Relaxed structures: PdSi on Ga2AsP(110)

The contact is strained to fit the semiconductor's face, in one or more orientations, and the learned potential PET-MAD chose the terminations. DFT then relaxed each cell, with the semiconductor's middle held.

A periodic cell with two interfaces (As35Ga65P30Pd60Si48), relaxed in r2SCAN:
238
Lattice="0 5.5612 0 -19.6519 0 0 -4.4163 -2.7897 40.1699" pbc="T T T"
Ga -17.687 2.732 0
Ga -13.756 2.732 0
Ga -9.826 2.732 0
Ga -5.896 2.732 0
Ga -1.965 2.732 0
As -15.722 4.171 0
As -11.791 4.171 0
As -7.861 4.171 0
As -3.93 4.171 0
As 0 4.171 0
Ga -19.652 0.049 1.965
Ga -15.721 0.049 1.965
Ga -11.791 0.049 1.965
Ga -7.861 0.049 1.965
Ga -3.93 0.049 1.965
P -17.687 1.39 1.965
P -13.756 1.39 1.965
P -9.826 1.39 1.965
P -5.896 1.39 1.965
P -1.965 1.39 1.965
Ga -17.687 2.732 3.931
Ga -13.756 2.732 3.931
Ga -9.826 2.732 3.931
Ga -5.896 2.732 3.931
Ga -1.965 2.732 3.931
As -19.652 4.171 3.931
As -15.722 4.171 3.931
As -11.791 4.171 3.931
As -7.861 4.171 3.931
As -3.93 4.171 3.931
Ga -7.857 0.047 5.9
Ga -3.933 0.046 5.899
Ga -19.653 0.051 5.893
Ga -15.721 0.052 5.89
Ga -11.789 0.051 5.893
P -17.686 1.391 5.881
P -13.756 1.391 5.882
P -9.824 1.39 5.891
P -5.894 1.395 5.901
P -1.965 1.388 5.889
Ga -13.76 2.749 7.829
Ga -17.683 2.75 7.827
Ga -9.829 2.738 7.855
Ga -5.896 2.729 7.882
Ga -1.961 2.737 7.851
As -19.648 4.177 7.86
As -15.722 4.186 7.86
As -11.795 4.176 7.858
As -7.862 4.173 7.874
As -3.927 4.171 7.872
Ga -19.642 0.061 9.82
Ga -15.72 0.072 9.824
Ga -11.798 0.059 9.818
Ga -7.865 0.057 9.843
Ga -3.927 0.058 9.835
P -17.678 1.421 9.786
P -13.762 1.419 9.79
P -9.844 1.383 9.809
P -5.895 1.371 9.845
P -1.947 1.386 9.808
Ga -17.611 2.692 11.784
Ga -13.825 2.697 11.787
Ga -9.958 2.705 11.781
Ga -5.879 2.749 11.784
Ga -1.825 2.719 11.769
As -7.926 4.132 11.806
As -3.845 4.156 11.812
As -19.511 4.338 11.905
As -11.918 4.333 11.903
As -15.72 4.4 11.94
Pd -20.69 0.418 13.497
Pd -17.406 0.381 13.461
Pd -14.059 0.382 13.469
Pd -10.787 0.427 13.507
Pd -7.507 0.368 13.568
Pd -4.373 0.373 13.561
Pd -20.725 3.135 14.189
Pd -17.379 3.095 14.242
Pd -14.084 3.095 14.245
Pd -10.761 3.148 14.197
Pd -4.399 3.145 14.219
Pd -7.484 3.151 14.24
Si -15.735 1.409 14.827
Si -19.027 1.451 14.851
Si -12.446 1.453 14.869
Si -9.164 1.465 14.897
Si -2.685 1.462 14.861
Si -5.937 1.448 14.972
Si -20.676 -0.56 15.725
Si -17.375 -0.581 15.726
Si -14.092 -0.582 15.73
Si -10.824 -0.548 15.739
Si -7.569 -0.564 15.768
Si -4.3 -0.564 15.757
Pd -19.038 3.237 16.566
Pd -15.734 3.216 16.588
Pd -12.438 3.236 16.59
Pd -9.204 3.249 16.596
Pd -2.663 3.244 16.569
Pd -5.926 3.252 16.638
Pd -19.015 0.446 17.267
Pd -15.732 0.436 17.269
Pd -12.475 0.446 17.295
Pd -9.195 0.457 17.309
Pd -5.933 0.461 17.312
Pd -2.655 0.452 17.281
Si -20.665 2.219 18.073
Si -17.386 2.216 18.074
Si -14.096 2.219 18.096
Si -10.83 2.219 18.121
Si -7.577 2.228 18.128
Si -4.274 2.223 18.11
Si -19.009 4.195 18.888
Si -15.737 4.191 18.9
Si -12.474 4.2 18.92
Si -9.215 4.196 18.936
Si -5.93 4.203 18.946
Si -2.634 4.198 18.905
Pd -20.644 0.401 19.697
Pd -17.37 0.4 19.702
Pd -14.116 0.399 19.726
Pd -10.838 0.4 19.741
Pd -7.574 0.4 19.739
Pd -4.281 0.401 19.72
Pd -20.645 3.179 20.427
Pd -17.381 3.18 20.431
Pd -4.273 3.182 20.441
Pd -14.105 3.179 20.452
Pd -10.852 3.182 20.471
Pd -7.569 3.18 20.465
Si -19.005 1.416 21.241
Si -5.923 1.421 21.244
Si -2.628 1.421 21.223
Si -15.75 1.418 21.255
Si -12.482 1.409 21.275
Si -9.209 1.417 21.28
Si -20.639 -0.559 22.037
Si -17.401 -0.559 22.06
Si -14.117 -0.565 22.079
Si -10.827 -0.56 22.102
Si -7.565 -0.563 22.078
Si -4.281 -0.551 22.054
Pd -19.019 3.235 22.866
Pd -15.753 3.224 22.882
Pd -12.481 3.22 22.903
Pd -9.202 3.23 22.898
Pd -5.904 3.238 22.874
Pd -2.64 3.243 22.856
Pd -2.62 0.471 23.534
Pd -15.771 0.448 23.574
Pd -12.478 0.441 23.587
Pd -19.044 0.468 23.592
Pd -9.166 0.463 23.614
Pd -5.928 0.468 23.565
Si -20.656 2.229 24.42
Si -17.399 2.222 24.435
Si -14.125 2.197 24.44
Si -10.835 2.207 24.446
Si -7.54 2.229 24.437
Si -4.269 2.209 24.389
Si -22.307 -1.331 25.207
Si -12.481 -1.361 25.338
Si -19.063 -1.305 25.302
Si -15.762 -1.348 25.31
Si -9.171 -1.312 25.327
Si -5.884 -1.328 25.259
Pd -14.13 0.311 25.92
Pd -10.826 0.33 25.94
Pd -4.235 0.367 25.904
Pd -20.783 0.373 25.972
Pd -17.424 0.354 25.953
Pd -7.442 0.365 25.992
Pd -4.237 3.136 26.588
Pd -20.737 3.171 26.624
Pd -17.427 3.208 26.676
Pd -14.138 3.152 26.71
Pd -10.806 3.185 26.697
Pd -7.495 3.19 26.655
As -16.098 1.594 28.243
As -12.334 1.618 28.234
As -20.021 1.424 28.334
As -8.481 1.501 28.296
Ga -18.037 -0.085 28.383
Ga -14.214 -0.079 28.388
Ga -10.42 -0.085 28.385
Ga -6.506 -0.055 28.411
Ga -22.032 -0.031 28.4
As -4.448 1.316 28.371
P -22.09 -1.416 30.332
Ga -20.127 2.834 30.345
Ga -16.199 2.845 30.349
Ga -4.414 2.83 30.317
Ga -12.283 2.852 30.35
P -18.155 -1.386 30.369
P -14.24 -1.354 30.387
P -10.324 -1.37 30.378
P -6.397 -1.414 30.355
Ga -8.358 2.833 30.354
Ga -22.101 -0.056 32.293
Ga -6.381 -0.053 32.31
Ga -18.166 -0.043 32.326
Ga -14.241 -0.029 32.347
Ga -10.318 -0.039 32.339
As -20.133 1.385 32.305
As -16.205 1.399 32.311
As -12.277 1.402 32.312
As -8.35 1.385 32.311
As -4.415 1.387 32.291
P -22.105 -1.393 34.271
P -18.174 -1.397 34.282
P -14.242 -1.394 34.288
P -10.31 -1.398 34.287
P -6.381 -1.397 34.277
Ga -20.142 2.823 34.274
Ga -16.208 2.828 34.28
Ga -12.277 2.828 34.282
Ga -8.344 2.823 34.277
Ga -4.415 2.819 34.269
Ga -22.103 -0.058 36.239
Ga -18.173 -0.058 36.239
Ga -14.242 -0.058 36.239
Ga -10.312 -0.058 36.239
Ga -6.382 -0.058 36.239
As -20.138 1.381 36.239
As -16.207 1.381 36.239
As -12.277 1.381 36.239
As -8.347 1.381 36.239
As -4.416 1.381 36.239
P -22.103 -1.4 38.205
P -18.173 -1.4 38.205
P -14.242 -1.4 38.205
P -10.312 -1.4 38.205
P -6.382 -1.4 38.205
Ga -20.138 2.82 38.205
Ga -16.207 2.82 38.205
Ga -12.277 2.82 38.205
Ga -8.347 2.82 38.205
Ga -4.416 2.82 38.205

A periodic cell with two interfaces (As21Ga40P18Pd34Si29), relaxed in r2SCAN:
142
Lattice="0 5.5612 0 -11.7912 0 0 1.8334 -1.7228 40.3538" pbc="T T T"
Ga -9.826 2.732 0
Ga -5.896 2.732 0
Ga -1.965 2.732 0
As -7.861 4.171 0
As -3.93 4.171 0
As 0 4.171 0
Ga -7.861 0.049 1.965
Ga -3.93 0.049 1.965
Ga 0 0.049 1.965
P -9.826 1.39 1.965
P -5.896 1.39 1.965
P -1.965 1.39 1.965
Ga -9.826 2.732 3.931
Ga -5.896 2.732 3.931
Ga -1.965 2.732 3.931
As -7.861 4.171 3.931
As -3.93 4.171 3.931
As 0 4.171 3.931
Ga -7.869 0.043 5.901
Ga -3.926 0.044 5.905
Ga -0.002 0.042 5.91
P -9.832 1.385 5.894
P -5.897 1.381 5.884
P -1.963 1.39 5.893
Ga -5.906 2.739 7.831
Ga -9.84 2.723 7.862
Ga -1.951 2.73 7.857
As -7.88 4.162 7.864
As -3.929 4.157 7.874
As 0.007 4.176 7.896
Ga -7.905 0.06 9.815
Ga -3.93 0.074 9.818
P -5.921 1.347 9.753
P -1.945 1.35 9.791
Ga 0.041 0.049 9.886
P -9.825 1.443 9.861
Ga -6.042 2.782 11.585
As -3.936 4.086 11.719
Ga -1.971 2.632 11.752
Ga -9.768 2.769 11.873
As -0.029 4.181 11.915
As -7.863 4.343 11.865
Ga -8.531 1.614 13.809
Si -2.055 1.479 13.911
Pd -6.738 -0.217 13.978
Pd 0.203 2.457 13.971
Si -4.487 4.375 13.985
Pd -0.495 -0.331 14.167
Pd -6.04 2.517 14.152
Pd -2.958 -0.171 15.578
Si -5.235 0.775 15.577
Pd -3.558 2.616 15.577
Si -1.273 3.48 15.613
Si 0.684 0.935 15.738
Si -7.349 3.734 15.699
Pd -8.925 -0.013 15.922
Pd -9.52 2.748 15.956
Pd -0.751 -0.196 17.368
Si -2.331 1.658 17.447
Pd -5.844 2.591 17.353
Si -4.241 4.401 17.416
Pd -6.544 -0.193 17.468
Si -8.123 1.661 17.533
Si -10.29 4.444 17.547
Pd -0.039 2.584 17.555
Pd -8.838 -0.132 19.207
Pd -2.935 -0.121 19.205
Si -5.215 0.834 19.218
Si 0.614 0.788 19.229
Si -7.23 3.579 19.168
Pd -9.548 2.639 19.269
Pd -3.658 2.659 19.262
Si -1.377 3.629 19.264
Pd -6.608 -0.191 20.941
Pd -0.711 -0.196 21.048
Si -8.195 1.633 21.019
Si -2.278 1.615 20.999
Pd -5.907 2.602 20.977
Pd -0.011 2.59 21.012
Si -10.21 4.428 20.992
Si -4.288 4.469 21.013
Si -5.206 0.799 22.693
Pd -3.64 2.66 22.692
Si -7.278 3.593 22.72
Pd -8.858 -0.129 22.758
Si 0.622 0.836 22.821
Pd -9.582 2.651 22.784
Si -1.345 3.601 22.824
Pd -2.934 -0.126 22.857
Pd -6.509 -0.274 24.39
Pd -5.889 2.522 24.411
Si -8.1 1.61 24.495
Si -4.319 4.3 24.517
Pd -0.726 -0.124 24.565
Si -2.389 1.743 24.617
Si -10.198 4.426 24.567
Pd -0.101 2.64 24.722
Pd -3.197 -0.032 26.101
Si 0.868 0.923 26.138
Pd -8.682 -0.06 26.179
Pd -9.338 2.731 26.169
Si -7.061 3.68 26.323
Pd -3.768 2.719 26.357
Si -1.615 3.729 26.511
Pd 0.512 -1.114 27.146
Pd -5.969 0.251 27.067
As -6.025 2.616 28.25
Ga -3.916 0.823 28.398
Ga -8.031 1.037 28.471
As -1.948 2.374 28.551
Ga 0.012 0.84 28.69
As -10.013 2.544 28.691
Ga -6.034 3.911 30.428
P -7.975 -0.284 30.496
P -4.039 -0.34 30.478
Ga -2.073 3.862 30.521
Ga -9.919 3.937 30.633
P -0.128 -0.363 30.679
As -6.009 2.458 32.415
Ga -7.963 1.012 32.487
Ga -4.058 1.001 32.467
As -9.934 2.437 32.537
As -2.108 2.445 32.499
Ga -0.135 1.034 32.564
P -4.069 -0.328 34.447
Ga -6.019 3.871 34.43
P -7.973 -0.333 34.454
P -0.131 -0.342 34.488
Ga -9.942 3.893 34.474
Ga -2.108 3.892 34.46
Ga -7.993 1.009 36.423
Ga -4.062 1.009 36.423
Ga -0.132 1.009 36.423
As -9.958 2.448 36.423
As -6.027 2.448 36.423
As -2.097 2.448 36.423
P -7.993 -0.333 38.388
P -4.062 -0.333 38.388
P -0.132 -0.333 38.388
Ga -9.958 3.887 38.388
Ga -6.027 3.887 38.388
Ga -2.097 3.887 38.388

A periodic cell with two interfaces (As35Ga70P35Pd53Si40), relaxed in r2SCAN:
233
Lattice="-7.8608 5.5612 0 -3.9304 -11.1223 0 -0.9406 2.5873 40.5266" pbc="T T T"
Ga -5.896 -8.391 0
As -7.861 -6.951 0
As -3.93 -6.951 0
Ga -9.826 -2.829 0
Ga -5.896 -2.83 0
Ga -1.965 -2.829 0
As -7.861 -1.39 0
As -3.93 -1.39 0
Ga -5.896 2.732 0
As -7.861 4.171 0
Ga -7.861 -5.512 1.965
Ga -3.93 -5.512 1.965
P -9.826 -4.171 1.965
P -5.896 -4.171 1.965
P -1.965 -4.171 1.965
Ga -7.861 0.049 1.965
Ga -3.93 0.049 1.965
P -5.896 1.39 1.965
P -1.965 1.39 1.965
Ga -7.861 5.61 1.965
Ga -5.896 -8.391 3.931
As -7.861 -6.951 3.931
As -3.93 -6.951 3.931
Ga -9.826 -2.83 3.931
Ga -5.896 -2.83 3.931
Ga -1.965 -2.829 3.931
As -7.861 -1.39 3.931
As -3.93 -1.39 3.931
Ga -5.896 2.732 3.931
As -7.861 4.171 3.931
Ga -7.856 -5.512 5.898
Ga -3.934 -5.519 5.909
P -9.829 -4.178 5.878
P -5.893 -4.168 5.898
P -1.968 -4.177 5.897
Ga -7.861 0.046 5.898
Ga -3.925 0.043 5.903
P -5.892 1.383 5.878
P -1.967 1.394 5.904
Ga -7.868 5.608 5.892
Ga -9.829 -2.828 7.827
Ga -5.883 2.737 7.825
As -7.864 4.156 7.845
Ga -5.899 -8.387 7.877
As -3.936 -6.952 7.883
As -7.857 -6.941 7.869
Ga -5.892 -2.821 7.862
Ga -1.97 -2.845 7.871
As -7.864 -1.391 7.862
As -3.921 -1.393 7.875
Ga -7.854 -5.496 9.843
P -9.831 -4.167 9.77
P -5.893 -4.161 9.828
P -1.98 -4.19 9.841
Ga -7.856 0.062 9.824
P -5.877 1.372 9.755
P -1.959 1.394 9.849
Ga -7.863 5.619 9.791
Ga -3.949 -5.531 9.876
Ga -3.91 0.04 9.851
Ga -9.802 -2.797 11.706
Ga -5.899 2.743 11.67
As -7.878 4.128 11.72
As -7.839 -6.969 11.795
Ga -1.967 -2.864 11.818
Ga -5.871 -2.804 11.777
As -7.851 -1.375 11.781
As -3.907 -1.392 11.843
Ga -5.903 -8.426 11.857
As -3.951 -6.949 11.882
P -9.75 -4.221 13.539
P -5.95 1.397 13.624
Ga -7.927 0.065 13.736
Ga -7.795 5.588 13.661
Ga -7.821 -5.625 13.849
Ga -3.912 -5.433 13.833
P -6.038 -3.96 13.849
Ga -4.02 0.084 13.774
P -1.881 1.376 13.87
P -9.869 1.493 13.885
Pd -6.11 3.636 14.418
Pd -10.437 -2.412 14.866
Pd -6.118 -2.122 15.694
Pd -5.039 -8.477 15.842
Pd -5.486 -5.197 15.858
Pd -8.381 -4.056 15.933
Pd -2.012 -2.85 15.945
Pd -6.929 1.511 15.927
Pd -7.718 -7.051 15.987
Pd -8.973 -0.459 15.961
Pd -2.875 0.448 15.959
Pd -7.906 4.962 16.058
Si -3.65 -6.605 16.626
Si -10.801 -4.088 16.631
Si -5.186 -0.041 16.62
Si -4.289 -3.277 16.691
Si -6.083 3.605 16.783
Si -7.961 -2.088 17.349
Si -2.677 2.392 17.544
Si -7.267 -5.405 17.626
Si -1.792 -1.014 17.605
Si -8.724 1.294 17.58
Pd -4.169 -8.316 18.509
Pd -4.849 -5.099 18.544
Pd -5.659 -1.746 18.488
Pd -9.217 -3.948 18.553
Pd -2.846 -2.987 18.627
Pd -9.91 -0.715 18.559
Pd -3.671 0.384 18.599
Pd -6.449 1.616 18.61
Pd -4.47 3.726 18.655
Pd -7.274 4.95 18.704
Si -6.732 -3.706 19.537
Si -7.54 -0.38 19.498
Si -1.281 0.795 19.547
Si -6.032 -7 19.56
Si -8.332 2.986 19.601
Si -10.339 -2.569 20.31
Si -4.025 -1.474 20.335
Si -9.535 -5.86 20.374
Si -3.23 -4.805 20.362
Si -4.81 1.861 20.389
Pd -4.864 -8.468 21.301
Pd -5.601 -5.203 21.33
Pd -8.377 -3.931 21.3
Pd -6.396 -1.82 21.272
Pd -9.184 -0.608 21.308
Pd -2.892 0.497 21.337
Pd -7.665 -7.253 21.362
Pd -2.106 -2.832 21.386
Pd -7.195 1.494 21.355
Pd -7.977 4.856 21.392
Si -3.687 -6.552 22.295
Si -10.786 -4.281 22.286
Si -4.477 -3.213 22.294
Si -5.291 0.148 22.317
Si -6.11 3.475 22.354
Si -7.25 -5.43 23.105
Si -8.018 -2.101 23.072
Si -1.775 -0.946 23.149
Si -8.843 1.244 23.136
Si -2.552 2.362 23.098
Pd -9.113 -4.047 24.025
Pd -5.639 -1.748 24.012
Pd -4.841 -5.063 24.107
Pd -11.914 -2.842 24.066
Pd -9.906 -0.748 24.079
Pd -3.656 0.402 24.08
Pd -6.506 1.683 24.132
Pd -4.436 3.74 24.077
Pd -7.247 4.969 24.123
Pd -2.856 -2.92 24.161
Si -5.914 -7.023 25.053
Si -6.724 -3.727 25.057
Si -7.536 -0.378 25.076
Si -1.311 0.818 25.13
Si -8.447 3.058 25.196
Si -3.166 -4.813 25.895
Si -4.109 -1.347 25.931
Si -10.313 -2.635 25.959
Si -5.024 2.077 26.065
Si -5.698 5.115 26.121
Pd -8.485 -3.944 26.648
Pd -4.779 -8.433 26.742
Pd -7.565 -7.205 26.695
Pd -6.393 -1.846 26.683
Pd -7.397 1.499 26.715
Pd -9.213 -0.689 26.811
Pd -3.133 0.706 26.786
Pd -8.106 4.854 26.771
Pd -5.398 -5.35 26.902
Pd -2.386 -2.725 26.935
As -4.741 -3.222 28.032
Pd -5.933 3.362 28.044
Ga -11.383 -1.021 28.183
Ga -2.301 -0.773 28.641
As -4.915 1.078 28.616
Ga -6.977 -0.387 28.66
As -9.077 1.141 28.656
Ga -6.948 -5.995 28.782
As -0.927 1.322 28.787
As -8.694 -4.326 29.03
Ga -6.784 5.518 29.008
Ga -4.865 -2.816 30.515
P -10.867 -1.521 30.592
Ga -4.803 2.593 30.621
P -6.857 -1.508 30.743
Ga -8.794 2.526 30.721
P -6.837 3.87 30.724
P -6.796 -7.183 30.801
Ga -8.853 -2.755 30.792
P -2.837 -1.6 30.767
Ga -4.846 -8.502 30.864
As -4.898 -4.296 32.528
Ga -10.831 -0.209 32.596
As -4.847 1.192 32.645
Ga -6.846 -5.752 32.678
As -8.828 -4.331 32.675
Ga -6.813 -0.226 32.714
Ga -2.886 -0.242 32.705
As -8.812 1.145 32.696
Ga -6.8 5.276 32.69
As -8.769 6.7 32.745
P -6.826 -7.125 34.63
Ga -8.823 -2.913 34.642
Ga -4.877 -2.944 34.59
P -10.781 -1.553 34.598
P -6.835 -1.595 34.647
P -2.912 -1.6 34.645
Ga -8.807 2.63 34.629
Ga -4.845 2.63 34.619
P -6.824 3.948 34.648
Ga -4.86 -8.471 34.651
Ga -6.836 -5.803 36.596
As -8.801 -4.364 36.596
As -4.871 -4.364 36.596
Ga -10.767 -0.242 36.596
Ga -6.836 -0.242 36.596
Ga -2.906 -0.242 36.596
As -8.801 1.197 36.596
As -4.871 1.197 36.596
Ga -6.836 5.319 36.596
As -8.801 6.758 36.596
Ga -4.871 -8.486 38.561
P -6.836 -7.145 38.561
Ga -8.801 -2.925 38.561
Ga -4.871 -2.925 38.561
P -10.767 -1.584 38.561
P -6.836 -1.584 38.561
P -2.906 -1.584 38.561
Ga -8.801 2.636 38.561
Ga -4.871 2.636 38.561
P -6.836 3.977 38.561
